Relaxed structures from a DFT study of the I2 stacking fault on (0001) in a random wurtzite Al0.833Y0.167N alloy

They can include metastable forms and reference structures, such as a clean host or a free molecule. Learned potentials proposed many of the starting structures, and made any amorphous part.

The alloy (Al60N72Y12), relaxed in r2SCAN:
144
Lattice="9.6816 -5.5897 0 0 11.1794 0 1.6136 -0.9316 15.3508" pbc="T T T"
Al 3.328 -1.877 0.214
Al 1.588 0.903 0.193
Y 8.061 1.083 0.157
Y 0.093 3.58 0.197
Al 6.321 3.73 0.227
Al 0.09 9.282 0.221
Al 4.713 0.965 0.257
Al 3.286 3.781 0.264
Al 8.041 6.462 0.303
Al 1.782 6.584 0.281
Al 4.847 6.552 0.297
Al 6.37 -1.864 0.367
N 1.496 1.207 2.048
N 3.504 -1.949 2.081
N 9.683 3.437 2.08
N 6.198 3.533 2.107
N 8.072 -4.444 2.188
N 4.757 0.926 2.222
N 3.207 3.763 2.242
N 4.868 6.535 2.196
N 6.463 -1.783 2.279
N 1.711 6.48 2.253
N 9.669 -1.814 2.418
N 8.1 0.874 2.369
Y 1.679 -0.916 2.74
Al 3.1 1.901 2.727
Al 4.825 4.707 2.704
Al 6.444 -3.627 2.795
Al 4.888 -0.901 2.834
Al 6.461 1.748 2.786
Y 7.971 4.599 2.831
Al 3.315 7.499 2.773
Al 9.635 -3.636 2.909
Al 8.085 -0.94 2.906
Al 9.751 1.722 2.86
Al 1.589 4.627 2.883
N 2.896 1.677 4.639
N 5.097 4.869 4.561
N 6.451 -3.601 4.746
N 6.712 1.728 4.709
N 3.246 7.809 4.669
N 8.107 -0.994 4.831
N 4.835 -0.804 4.785
N 9.813 1.757 4.793
N 1.473 4.476 4.82
N 9.572 -3.821 4.864
N 1.453 10.217 4.953
Y 4.807 2.753 5.091
N 8.03 4.591 5.081
Al 8.051 -2.797 5.436
Al 4.86 -2.639 5.373
Al 3.079 -0.062 5.387
Al 6.563 -0.051 5.357
Al 1.483 2.674 5.443
Al 8.221 2.67 5.404
Y 3.24 5.714 5.352
Al 6.506 5.768 5.397
Al 1.607 8.42 5.432
Al 9.679 -0.088 5.462
Al 9.597 5.541 5.551
N 6.669 -0.121 7.236
N 4.665 2.925 7.246
N 4.828 -2.694 7.319
N 3 -0.151 7.264
N 8.334 2.593 7.267
N 6.432 5.948 7.295
N 8.093 -2.795 7.388
N 1.662 8.329 7.357
N 9.775 -0.053 7.495
N 1.594 2.728 7.49
N 9.577 5.524 7.47
N 3.282 5.672 7.552
Al 6.485 -1.868 7.931
Al 8.108 0.87 7.921
Y 6.566 3.823 7.855
Al 8.061 -4.594 8.024
Al 9.662 -1.913 8.012
Al 1.533 0.776 7.966
Y 4.81 0.869 7.964
Al 9.753 3.611 7.974
Al 3.238 3.822 7.999
Al 1.697 6.557 8.029
Al 4.862 6.68 8.015
Al 3.195 9.279 7.962
N 6.359 -1.787 9.845
N 1.629 0.557 9.83
N 7.729 1.096 9.8
N 9.502 -1.967 9.921
N 3.28 -1.876 9.896
N 9.67 3.571 9.899
N 3.48 3.881 9.877
N 4.928 6.627 9.92
N 1.857 6.672 9.898
N 8.047 6.464 9.977
N 6.464 3.78 10.065
N 4.722 0.98 10.165
Al 7.895 -2.799 10.425
Y 9.623 0.181 10.448
Y 1.744 2.649 10.432
Al 4.844 -2.761 10.538
Al 9.696 5.417 10.45
Al 6.391 5.599 10.546
Al 3.361 5.677 10.479
Al 1.7 8.435 10.541
Al 3.232 -0.123 10.592
Al 6.345 0.039 10.564
Al 7.997 2.845 10.558
Al 4.907 2.852 10.613
N 7.756 -2.693 12.26
N 9.887 5.402 12.327
N 6.192 5.482 12.413
N 3.207 5.581 12.402
N 3.307 -0.106 12.492
N 6.423 0.039 12.462
N 4.877 2.778 12.508
N 8.044 2.881 12.479
N 1.681 8.42 12.473
N 4.791 8.38 12.478
N 9.661 0.351 12.716
N 1.871 2.601 12.696
Y 9.635 -1.845 12.929
Al 1.705 0.717 13.045
Al 4.816 0.949 13.048
Y 8.045 6.459 12.996
Al 6.348 -1.798 13.058
Al 7.931 1.068 13.096
Al 6.398 3.732 13.077
Al 9.732 3.657 13.078
Al 3.359 3.757 13.098
Al 4.774 6.519 13.068
Al 1.734 6.613 13.056
Al 3.257 9.29 13.125
N 11.238 -5.05 14.878
N 7.732 1.069 14.94
N 1.951 6.623 14.906
N 6.441 -1.81 14.979
N 4.747 0.983 14.998
N 6.455 3.807 15.01
N 3.479 3.898 14.972
N 4.942 6.566 14.984
N 9.494 -1.978 15.056
N 3.309 -1.877 15.087
N 9.647 3.621 15.07
N 8.059 6.517 15.217

The alloy (Al60N72Y12), relaxed in r2SCAN:
144
Lattice="9.6816 -5.5897 0 0 11.1794 0 -1.6136 -0.9316 15.3393" pbc="T T T"
Al 3.331 -1.896 0.233
Al 1.624 0.916 0.241
Al 4.751 0.926 0.23
Al 6.297 3.723 0.249
Al 3.294 3.772 0.243
Al 1.762 6.619 0.244
Al 0.091 9.318 0.168
Y 8.06 1.098 0.261
Y 0.102 3.595 0.293
Al 4.835 6.512 0.328
Al 8.027 6.47 0.256
Al 6.37 -1.903 0.373
N -0.002 9.107 2
N 8.039 -4.424 2.11
N 3.497 -1.999 2.117
N 4.838 0.836 2.157
N 1.574 1.234 2.153
N 6.169 3.513 2.156
N 3.213 3.744 2.17
N 1.669 6.58 2.173
N 6.458 -1.875 2.275
N 4.851 6.44 2.262
N 8.107 0.87 2.511
N 0.048 3.807 2.593
Al 3.325 1.896 2.709
Al 6.41 -3.706 2.836
Al 4.913 -0.975 2.832
Y 1.693 -0.918 2.771
Y 7.959 4.626 2.752
Al 1.711 4.778 2.786
Al 3.297 7.44 2.821
Al 0.056 7.458 2.829
Al 6.409 1.745 2.894
Al -0.119 1.914 2.861
Al 4.763 4.605 2.857
Al 8.011 -0.997 2.958
N 3.515 1.743 4.637
N 1.889 4.909 4.634
N -0.326 1.651 4.735
N 3.238 7.607 4.746
N 0.062 7.818 4.71
N 6.344 -3.815 4.813
N 4.872 -0.968 4.759
N 6.547 1.774 4.807
N 4.841 4.626 4.802
N 7.832 -1.153 4.87
N 1.622 -0.766 5.022
N 7.925 4.611 4.965
Y 1.591 2.766 5.056
Al 4.979 2.732 5.34
Y -0.033 5.679 5.303
Al 4.842 -2.776 5.403
Al 3.363 -0.011 5.381
Al 8.066 2.82 5.443
Al 3.323 5.781 5.358
Al 7.917 -2.935 5.472
Al -0.161 -0.08 5.46
Al 6.422 -0.07 5.476
Al 6.369 5.548 5.471
Al 1.651 8.539 5.458
N 3.495 -0.103 7.247
N 5.073 2.658 7.22
N 1.421 2.893 7.224
N -0.268 -0.173 7.324
N 3.237 5.93 7.264
N 4.874 -2.785 7.359
N 8.106 2.731 7.362
N 6.332 5.528 7.408
N 1.615 8.476 7.373
N 8.031 -2.869 7.503
N 6.542 -0.027 7.501
N 0.056 5.658 7.517
Al 3.282 -1.855 7.937
Y 1.578 0.833 7.923
Al 4.893 0.923 7.915
Y 3.288 3.816 7.88
Al 7.96 -4.816 7.974
Al 6.431 -1.9 8.003
Al 8.161 0.961 8.023
Al 6.513 3.633 7.952
Al 0.002 3.803 7.981
Al 4.84 6.588 8.002
Al 1.645 6.658 7.993
Al -0.044 9.263 7.988
N 8.062 -5.026 9.838
N 3.142 -1.783 9.848
N 4.507 1.117 9.791
N 6.27 -1.966 9.903
N 8.315 1.079 9.894
N 6.437 3.583 9.887
N 0.249 3.877 9.861
N 1.701 6.616 9.902
N 0.046 9.299 9.909
N 4.82 6.466 9.969
N 1.494 0.975 10.138
N 3.228 3.777 10.077
Y 8.184 -2.934 10.432
Al 4.676 -2.795 10.426
Y 6.391 0.173 10.43
Al 8.148 2.843 10.538
Al 6.465 5.42 10.466
Al 3.159 5.598 10.536
Al 0.134 5.67 10.473
Al 1.618 8.413 10.52
Al -0.003 -0.117 10.579
Al 3.119 0.048 10.551
Al 1.667 2.841 10.606
Al 4.771 2.851 10.554
N 4.549 -2.686 12.262
N 6.661 5.41 12.348
N 2.953 5.477 12.395
N -0.026 5.579 12.399
N 0.077 -0.096 12.482
N 3.199 0.039 12.456
N 1.636 2.772 12.505
N 8.131 2.837 12.472
N 4.815 2.881 12.468
N 1.567 8.376 12.461
N 8.308 -2.981 12.7
N 6.43 0.343 12.686
Al 3.122 -1.808 13.042
Y 6.407 -1.836 12.985
Al 1.592 0.941 13.043
Al 8.17 1.022 13.037
Y 4.797 6.456 12.976
Al 8.168 -4.859 13.063
Al 4.718 1.067 13.087
Al 3.167 3.727 13.057
Al 6.492 3.658 13.071
Al 0.117 3.753 13.098
Al 1.546 6.516 13.056
Al 0.039 9.3 13.107
N 8.043 -5.025 14.911
N 4.531 1.063 14.931
N -1.309 6.637 14.881
N 3.223 -1.844 14.961
N 1.545 0.966 14.992
N 3.225 3.794 14.981
N 0.234 3.899 14.975
N 1.719 6.556 14.973
N 6.283 -1.966 15.132
N 0.104 -1.861 15.076
N 6.4 3.635 15.053
N 4.802 6.498 15.187

The alloy (Al60N72Y12), relaxed in r2SCAN:
144
Lattice="9.6816 -5.5897 0 0 11.1794 0 0 1.8632 15.3528" pbc="T T T"
Al 3.329 -1.888 0.207
Al 1.609 0.946 0.217
Al 4.706 0.957 0.249
Y 8.024 1.074 0.189
Y 0.056 3.598 0.168
Al 6.314 3.709 0.198
Al 0.095 9.266 0.23
Al 3.274 3.789 0.262
Al 8.043 6.448 0.301
Al 4.851 6.503 0.31
Al 1.754 6.587 0.29
Al 6.355 -1.889 0.38
N 1.56 1.295 2.092
N 6.211 3.483 2.058
N 0.039 9 2.102
N 3.508 9.205 2.066
N 4.729 0.901 2.199
N 3.188 3.808 2.227
N 4.892 6.424 2.22
N 8.086 6.7 2.172
N 6.436 -1.852 2.299
N 1.664 6.492 2.273
N 9.592 -1.79 2.38
N 7.989 0.858 2.404
Al 4.863 4.574 2.734
Al 3.356 7.462 2.712
Y 1.718 10.332 2.663
Al 4.882 -0.918 2.824
Al 3.203 1.988 2.802
Al 1.517 4.637 2.829
Y 7.99 4.553 2.775
Al 6.448 7.47 2.813
Al 9.621 -3.614 2.865
Al 8.007 -0.954 2.945
Al 9.643 1.688 2.887
Al 6.363 1.755 2.852
N 5.19 4.512 4.638
N 3.46 7.679 4.57
N 4.853 -0.795 4.749
N 1.361 4.515 4.744
N 9.574 -3.761 4.774
N 9.511 1.656 4.819
N 6.493 1.808 4.779
N 3.251 1.999 4.761
N 6.467 7.405 4.786
N 7.969 -1.019 4.898
N 1.665 10.596 4.874
N 8.236 4.542 4.99
Y 3.276 5.555 5.107
Al 1.488 2.724 5.337
Al 4.968 2.757 5.328
Al 4.927 8.547 5.318
Al 8.01 -2.851 5.431
Al 6.456 0.004 5.434
Al 3.282 0.171 5.422
Al 6.619 5.518 5.389
Y 1.606 8.47 5.395
Al 9.569 -0.13 5.472
Al 8.066 2.698 5.501
Al 0.021 11.243 5.486
N 1.372 2.622 7.221
N 5.061 2.7 7.212
N 4.844 8.726 7.235
N 6.666 5.462 7.261
N 3.053 5.72 7.262
N 7.966 -2.876 7.38
N 6.486 0.018 7.387
N 3.251 0.126 7.358
N 0.033 11.166 7.406
N 9.664 -0.064 7.512
N 8.152 2.752 7.534
N 1.674 8.472 7.584
Al 9.595 -2.034 7.935
Al 4.891 0.954 7.941
Y 3.174 3.652 7.945
Al 6.481 3.712 7.907
Y 4.91 6.638 7.932
Al 6.462 -1.803 7.976
Al 1.588 0.9 7.974
Al 8.052 0.883 8.032
Al 8.119 6.432 7.98
Al 1.623 6.614 8.018
Al 0.087 9.378 8.043
Al 3.277 9.484 8
N 0.008 3.337 9.805
N 6.104 3.914 9.789
N 6.439 -1.928 9.945
N 7.895 0.82 9.939
N 1.674 0.923 9.906
N 4.757 1.022 9.85
N 8.044 6.376 9.906
N 1.862 6.678 9.89
N 3.331 9.425 9.914
N 0.249 9.478 9.911
N 4.842 6.584 10.121
N 3.099 3.779 10.154
Al 6.282 -0.011 10.418
Y 8.005 2.981 10.415
Y 0.131 5.428 10.432
Al 8.079 -2.965 10.458
Al 3.238 0.039 10.541
Al 1.753 8.479 10.479
Al 0.086 11.239 10.546
Al 1.614 2.673 10.592
Al 4.727 2.845 10.557
Al 3.282 5.645 10.627
Al 6.383 5.647 10.575
Al 4.785 8.408 10.568
N 8.273 -2.977 12.336
N 6.133 0.09 12.252
N 4.584 8.29 12.429
N 1.594 8.382 12.407
N 3.171 -0.005 12.49
N 1.69 2.695 12.493
N 4.804 2.834 12.452
N 3.252 5.575 12.514
N 6.432 5.678 12.488
N 0.069 11.222 12.481
N 8.044 3.153 12.68
N 0.243 5.399 12.706
Y 8.004 0.964 12.91
Y 6.435 -1.92 13.022
Al 1.641 0.915 13.137
Al 4.732 0.995 13.055
Al 0.093 3.515 13.058
Al 3.203 3.747 13.05
Al 6.318 3.857 13.08
Al 4.781 6.527 13.069
Al 8.121 6.451 13.084
Al 1.735 6.558 13.102
Al 3.157 9.311 13.085
Al 0.109 9.408 13.053
N 9.633 -2.253 14.896
N 6.111 3.845 14.914
N 0.312 9.409 14.909
N 7.837 0.819 15.04
N 4.822 0.972 14.974
N 3.139 3.788 14.987
N 4.836 6.583 14.99
N 1.848 6.697 14.978
N 3.324 9.34 15.01
N 1.694 0.934 15.12
N 8.039 6.405 15.078
N 6.436 9.288 15.235

The alloy (Al60N72Y12), relaxed in r2SCAN:
144
Lattice="9.6816 -5.5897 0 0 11.1794 0 -1.6136 0.9316 15.3635" pbc="T T T"
Al 3.332 -1.898 0.221
Al 1.607 0.903 0.203
Al 4.723 0.938 0.228
Y 8.022 1.112 0.194
Y 0.067 3.573 0.217
Al 6.312 3.735 0.208
Al 0.084 9.309 0.182
Al 3.294 3.774 0.302
Al 4.865 6.53 0.297
Al 8.059 6.453 0.284
Al 1.762 6.613 0.328
Al 6.362 -1.882 0.366
N -0.026 9.09 2.016
N 3.51 -2.007 2.101
N 1.533 1.211 2.065
N 6.184 3.549 2.078
N 8.134 -4.434 2.155
N 4.759 0.854 2.16
N 4.938 6.489 2.197
N 6.459 -1.82 2.266
N 3.211 3.754 2.327
N 1.647 6.563 2.35
N 7.94 0.934 2.411
N -0.068 3.818 2.432
Y 1.697 -0.947 2.721
Al 3.186 1.812 2.719
Al 6.527 -3.643 2.794
Al 4.896 -0.962 2.842
Y 7.959 4.624 2.816
Al 1.543 4.68 2.844
Al 4.869 4.688 2.77
Al -0.133 7.435 2.834
Al 3.421 7.442 2.815
Al 8.006 -0.888 2.903
Al 6.29 1.82 2.852
Al -0.001 1.98 2.9
N 3.157 1.446 4.599
N 5.167 4.831 4.646
N 6.647 -3.642 4.728
N 1.418 4.587 4.718
N 3.576 7.549 4.705
N -0.368 7.645 4.697
N 4.884 -0.958 4.779
N 7.969 -0.856 4.809
N 0.047 1.827 4.83
N 6.27 1.924 4.794
N 1.615 10.028 4.933
N 8.096 4.712 5.024
Y 3.327 3.609 5.091
Y 1.557 6.701 5.187
Al -0.142 3.769 5.344
Al 5.11 6.614 5.313
Al 8.136 -4.631 5.446
Al 3.343 -1.89 5.439
Al 6.473 -1.848 5.389
Al 1.592 0.732 5.387
Al 4.786 0.833 5.372
Al 7.894 0.993 5.364
Al 6.503 3.762 5.469
Al -0.064 9.332 5.499
N 5.169 6.641 7.246
N 6.441 -1.846 7.338
N 1.616 0.64 7.269
N 4.801 0.89 7.321
N 3.367 3.619 7.253
N -0.266 3.901 7.276
N 8.159 -4.662 7.356
N 7.951 0.997 7.361
N 6.474 3.698 7.402
N 1.403 6.708 7.373
N 3.298 9.241 7.382
N -0.011 9.312 7.388
Al 8.002 -2.831 7.904
Al 3.222 -0.076 7.94
Al 6.392 -0.018 7.921
Y 1.504 2.738 7.937
Al 4.837 2.757 7.928
Al -0.091 5.717 7.914
Y 3.287 5.684 7.924
Al 4.93 -2.792 7.973
Al 8.115 2.822 7.961
Al 6.57 5.569 7.952
Al 1.593 8.464 7.995
Al 0.009 11.106 7.972
N 8.093 -3.112 9.801
N 6.273 -0.105 9.849
N 4.566 2.935 9.844
N 0.225 5.725 9.84
N 0.058 -0.013 9.909
N 3.141 0.051 9.856
N 8.327 2.918 9.859
N 6.464 5.462 9.893
N 1.693 8.462 9.918
N 4.844 8.301 9.958
N 3.236 5.625 10.123
N 1.516 2.84 10.162
Al 4.688 -0.949 10.418
Y 8.183 -1.054 10.498
Al 1.622 -0.917 10.546
Y 6.43 2.018 10.49
Al 8.167 4.689 10.534
Al 6.502 7.29 10.468
Al 0.135 7.516 10.503
Al 0.008 1.752 10.586
Al 3.131 1.897 10.561
Al 1.662 4.707 10.627
Al 4.794 4.703 10.57
Al 3.172 7.455 10.562
N 4.55 -0.84 12.258
N 6.687 7.27 12.336
N 2.968 7.349 12.43
N -0.024 7.428 12.429
N 0.086 1.762 12.492
N 3.198 1.892 12.469
N 1.629 4.643 12.529
N 4.824 4.747 12.486
N 8.144 4.679 12.475
N 1.569 10.226 12.486
N 6.439 2.211 12.738
N 8.314 -1.113 12.76
Y 6.394 0.025 12.992
Y 4.831 8.31 12.996
Al 8.177 -3.01 13.069
Al 3.126 0.048 13.051
Al 1.595 2.809 13.06
Al 4.705 2.932 13.092
Al 8.188 2.879 13.086
Al 6.512 5.518 13.072
Al 3.167 5.59 13.076
Al 1.549 8.372 13.093
Al 0.041 11.153 13.121
Al 0.129 5.62 13.163
N 8.034 -3.192 14.895
N 4.493 2.937 14.928
N -1.291 8.487 14.935
N 3.214 0.024 14.973
N 1.529 2.848 15.015
N 6.413 5.492 15.047
N 3.215 5.663 15.008
N 1.712 8.408 15.018
N 6.253 -0.09 15.107
N 0.099 -0.014 15.088
N 0.242 5.766 15.058
N 4.844 8.37 15.212

The alloy (Al60N72Y12), relaxed in r2SCAN:
144
Lattice="9.6816 -5.5897 0 0 11.1794 0 0 -1.8632 15.3863" pbc="T T T"
Al 3.323 -1.894 0.207
Al 1.608 0.905 0.201
Al 4.723 0.942 0.231
Y 8.031 1.109 0.2
Y 0.066 3.587 0.175
Al 6.312 3.736 0.198
Al 0.103 9.308 0.182
Al 6.369 -1.884 0.349
Al 3.294 3.78 0.285
Al 4.866 6.524 0.278
Al 8.054 6.463 0.268
Al 1.761 6.61 0.298
N 0.021 9.088 2.024
N 8.114 -4.427 2.139
N 3.493 -2.009 2.082
N 1.537 1.212 2.067
N 6.194 3.549 2.068
N 4.764 0.862 2.172
N 4.934 6.469 2.177
N 6.472 -1.833 2.253
N 3.209 3.765 2.3
N 1.654 6.548 2.291
N 9.616 -1.768 2.378
N 7.981 0.928 2.424
Al 3.185 1.853 2.727
Al 6.497 -3.663 2.797
Al 4.9 -0.981 2.796
Y 1.715 -0.92 2.77
Al 6.328 1.825 2.835
Al 9.614 1.83 2.842
Y 7.988 4.627 2.766
Al 1.538 4.686 2.811
Al 4.865 4.668 2.771
Al 3.396 7.417 2.763
Al 9.658 -3.594 2.861
Al 8.025 -0.904 2.905
N 3.158 1.527 4.62
N 3.548 7.514 4.628
N 4.878 -0.99 4.706
N 9.417 2.042 4.716
N 1.386 4.595 4.67
N 5.162 4.788 4.659
N 6.575 -3.684 4.756
N 9.661 -3.722 4.775
N 7.991 -0.9 4.832
N 6.355 1.931 4.759
N 1.649 -1.007 5.019
N 8.178 4.74 4.969
Al 4.83 0.823 5.236
Y 3.269 3.675 5.183
Al 7.964 0.97 5.346
Y 1.62 6.646 5.313
Al 5.029 6.556 5.339
Al 8.104 -4.615 5.44
Al 3.343 -1.933 5.368
Al 6.455 -1.872 5.373
Al 9.57 -1.859 5.383
Al 1.522 0.902 5.399
Al 6.595 3.786 5.417
Al 9.675 3.752 5.498
N 4.938 0.779 7.089
N 3.24 -2.21 7.242
N 6.423 -1.904 7.322
N 8.073 0.915 7.339
N 1.362 1.1 7.307
N 6.718 3.819 7.323
N 4.909 6.447 7.328
N 8.057 -4.628 7.383
N 9.583 -1.815 7.377
N 3.055 3.873 7.367
N 0.073 9.248 7.396
N 1.612 6.502 7.515
Al 9.61 -5.648 7.92
Al 4.849 -2.89 7.927
Al 8.006 -2.801 7.947
Y 3.122 -0.109 7.916
Al 6.424 -0.032 7.85
Al 1.538 2.919 7.939
Al 8.158 2.745 7.975
Y 4.889 2.792 7.974
Al 0.027 5.612 7.971
Al 3.228 5.639 8.008
Al 6.52 5.592 7.985
Al 1.634 8.294 8.026
N 4.753 -2.741 9.85
N 0.016 -0.322 9.812
N 6.125 0.185 9.769
N 7.879 -2.875 9.874
N 8.066 2.659 9.914
N 1.836 2.94 9.855
N 0.22 5.707 9.886
N 3.31 5.663 9.933
N 1.674 8.379 9.946
N 6.45 5.518 9.973
N 3.116 0.054 10.148
N 4.836 2.836 10.162
Al 6.296 -3.733 10.43
Al 4.73 -0.886 10.548
Y 7.986 -0.743 10.482
Y 0.104 1.747 10.495
Al 8.108 4.494 10.48
Al 1.734 4.731 10.513
Al 1.617 -1.033 10.602
Al 3.261 1.913 10.645
Al 6.394 1.919 10.588
Al 4.781 4.665 10.581
Al 0.092 7.484 10.554
Al 3.239 7.467 10.558
N 6.159 -3.621 12.267
N 8.298 4.475 12.349
N 1.589 4.642 12.437
N 4.584 4.56 12.448
N 1.702 -1.023 12.503
N 4.814 -0.892 12.463
N 3.24 1.847 12.539
N 6.438 1.95 12.501
N 3.186 7.437 12.497
N 0.076 7.482 12.489
N 8.045 -0.568 12.73
N 0.241 1.685 12.756
Y 8.006 -2.752 12.984
Y 6.445 5.528 13.001
Al 4.738 -2.737 13.065
Al 0.107 -0.211 13.079
Al 3.21 0.018 13.077
Al 6.317 0.139 13.114
Al 8.127 2.724 13.092
Al 4.779 2.798 13.083
Al 3.163 5.583 13.105
Al 0.114 5.68 13.089
Al 1.656 8.365 13.129
Al 1.741 2.83 13.16
N 9.649 -5.982 14.908
N 6.112 0.138 14.949
N 0.318 5.695 14.939
N 4.825 -2.764 14.991
N 3.145 0.053 15.03
N 4.831 2.864 15.012
N 1.861 2.973 15.048
N 3.327 5.616 15.025
N 7.86 -2.875 15.1
N 1.714 -2.802 15.09
N 8.033 2.697 15.074
N 6.454 5.577 15.213

The alloy (Al60N72Y12), relaxed in r2SCAN:
144
Lattice="9.6816 -5.5897 0 0 11.1794 0 1.6136 0.9316 15.3648" pbc="T T T"
Al 3.327 -1.894 0.211
Al 1.616 0.912 0.201
Al 4.726 0.94 0.225
Y 8.039 1.089 0.204
Y 0.066 3.597 0.188
Al 6.315 3.731 0.221
Al 0.095 9.299 0.184
Al 3.288 3.775 0.284
Al 4.862 6.525 0.31
Al 8.063 6.471 0.281
Al 1.756 6.607 0.288
Al 6.373 -1.883 0.351
N 9.69 3.48 2.025
N 1.56 1.21 2.068
N 6.188 3.544 2.101
N 3.501 9.177 2.075
N 8.135 -4.421 2.157
N 4.764 0.853 2.16
N 4.917 6.479 2.212
N 6.481 -1.832 2.259
N 3.201 3.763 2.294
N 1.646 6.549 2.272
N 9.638 -1.767 2.4
N 7.988 0.916 2.433
Al 3.203 1.856 2.741
Y 1.707 10.247 2.737
Al 4.905 -0.982 2.803
Al 6.317 1.792 2.831
Y 7.992 4.627 2.762
Al 1.558 4.702 2.828
Al 4.836 4.664 2.782
Al 3.356 7.437 2.762
Al 6.506 7.518 2.795
Al 9.701 -3.596 2.864
Al 8.037 -0.914 2.916
Al 9.62 1.818 2.859
N 3.195 1.536 4.638
N 3.454 7.592 4.619
N 4.892 -1.001 4.72
N 6.326 1.859 4.745
N 9.413 2.031 4.744
N 1.416 4.64 4.695
N 5.091 4.799 4.668
N 9.752 -3.733 4.776
N 8.014 -0.924 4.84
N 6.579 7.48 4.764
N 8.115 4.731 4.983
N 1.597 10.144 4.971
Al 4.818 0.783 5.305
Al 7.951 0.949 5.343
Y 3.248 3.674 5.282
Al 6.518 3.711 5.332
Al 4.937 6.623 5.254
Al 6.478 -1.889 5.389
Al 9.608 -1.868 5.377
Al 1.609 0.831 5.409
Al 8.18 6.583 5.403
Y 1.6 6.667 5.431
Al 3.31 9.328 5.387
Al 9.633 3.76 5.515
N 4.818 0.632 7.202
N 6.552 3.576 7.174
N 4.614 6.666 7.16
N 6.483 -1.939 7.343
N 9.657 -1.845 7.348
N 1.677 0.898 7.324
N 8.03 0.898 7.321
N 8.348 6.655 7.315
N 3.23 9.289 7.306
N 9.699 3.684 7.454
N 2.974 3.894 7.519
N 1.502 6.582 7.713
Al 3.23 -0.089 7.929
Al 6.434 -0.082 7.902
Al 1.521 2.726 7.946
Al 8.033 2.754 7.911
Y 6.473 5.646 7.873
Al 4.818 8.425 7.922
Al 8.119 -2.779 7.987
Al 9.587 -0.033 8.004
Y 4.771 2.675 8.044
Al 9.764 5.569 7.981
Al 3.194 5.729 8.017
Al 1.683 8.456 8.041
N 6.352 0.06 9.831
N 1.608 2.45 9.833
N 7.762 2.939 9.824
N 9.469 -0.13 9.929
N 3.289 0.008 9.875
N 9.686 5.47 9.912
N 3.546 5.778 9.884
N 4.928 8.457 9.859
N 1.915 8.579 9.908
N 8.049 -2.866 9.963
N 6.48 5.621 10.084
N 4.744 2.843 10.232
Al 7.88 -0.958 10.441
Y 9.674 2.038 10.415
Y 1.771 4.548 10.415
Al 9.698 -3.88 10.494
Al 4.841 -0.918 10.514
Al 6.397 7.447 10.54
Al 3.386 7.552 10.525
Al 3.223 1.752 10.609
Al 6.367 1.887 10.59
Al 8.021 4.705 10.568
Al 1.714 10.325 10.557
Al 4.925 4.72 10.657
N 7.744 -0.851 12.272
N 9.89 -3.9 12.361
N 6.181 7.339 12.408
N 3.206 7.445 12.432
N 4.784 -0.953 12.465
N 3.306 1.759 12.503
N 6.433 1.887 12.484
N 4.875 4.645 12.542
N 8.05 4.749 12.49
N 1.683 10.295 12.488
N 9.666 2.217 12.668
N 1.869 4.481 12.687
Y 9.618 0.026 12.921
Y 8.032 -2.869 13.011
Al 3.264 -0.024 13.129
Al 6.341 0.046 13.061
Al 1.715 2.595 13.057
Al 4.825 2.809 13.054
Al 7.946 2.929 13.09
Al 9.732 5.528 13.091
Al 3.359 5.623 13.13
Al 6.4 5.592 13.09
Al 4.775 8.375 13.088
Al 1.722 8.479 13.06
N 1.587 2.417 14.893
N 7.743 2.932 14.935
N 1.925 8.488 14.91
N 6.438 0.025 14.977
N 4.765 2.848 15.006
N 6.45 5.662 15.016
N 3.471 5.765 15.018
N 4.944 8.41 15.006
N 9.475 -0.093 15.054
N 3.325 -0.01 15.085
N 9.645 5.498 15.075
N 8.065 8.366 15.225
